Relaxed surfaces of GaOF (Pnma)

Miller indices refer to the conventional cell with roughly a = 9.6 Å, b = 3.0 Å, c = 4.6 Å. A slab's termination, or an adsorbate's site, needn't be the most stable one. Unless it was free, the lattice is the bulk crystal's, which may come from another functional.

A (100) slab (8 F, 8 Ga and 8 O atoms), relaxed in r2SCAN+rVV10:
24
Lattice="3.0438 0 0 0 4.8232 0 0 0 31.6119" pbc="T T F"
F 2.283 0.54 6.969
Ga 0.761 4.674 8.082
O 2.283 3.642 8.594
O 0.761 1.278 9.251
Ga 2.283 2.217 9.773
F 0.761 3.296 10.866
F 2.283 1.496 11.593
Ga 0.761 2.562 12.689
O 2.283 3.483 13.235
O 0.761 1.072 13.8
Ga 2.283 0.151 14.346
F 0.761 3.919 15.454
F 2.283 0.905 16.158
Ga 0.761 4.672 17.266
O 2.283 3.752 17.812
O 0.761 1.34 18.377
Ga 2.283 2.262 18.923
F 0.761 3.327 20.019
F 2.283 1.528 20.746
Ga 0.761 2.606 21.839
O 2.283 3.545 22.361
O 0.761 1.181 23.018
Ga 2.283 0.149 23.53
F 0.761 4.283 24.643

A (100) slab (8 F, 8 Ga and 8 O atoms), relaxed in r2SCAN+rVV10:
24
Lattice="3.0438 0 0 0 4.8232 0 0 0 32.9213" pbc="T T F"
F 0.761 0.349 7.159
Ga 0.761 4.585 8.778
O 2.283 3.664 9.269
O 0.761 1.269 9.895
Ga 2.283 2.197 10.424
F 0.761 3.283 11.518
F 2.283 1.484 12.247
Ga 0.761 2.546 13.341
O 2.283 3.468 13.889
O 0.761 1.057 14.453
Ga 2.283 0.136 15
F 0.761 3.916 16.112
F 2.283 0.907 16.81
Ga 0.761 4.687 17.921
O 2.283 3.766 18.468
O 0.761 1.355 19.032
Ga 2.283 2.278 19.581
F 0.761 3.339 20.675
F 2.283 1.541 21.404
Ga 0.761 2.626 22.497
O 2.283 3.554 23.026
O 0.761 1.159 23.653
Ga 2.283 0.239 24.143
F 2.283 4.474 25.762
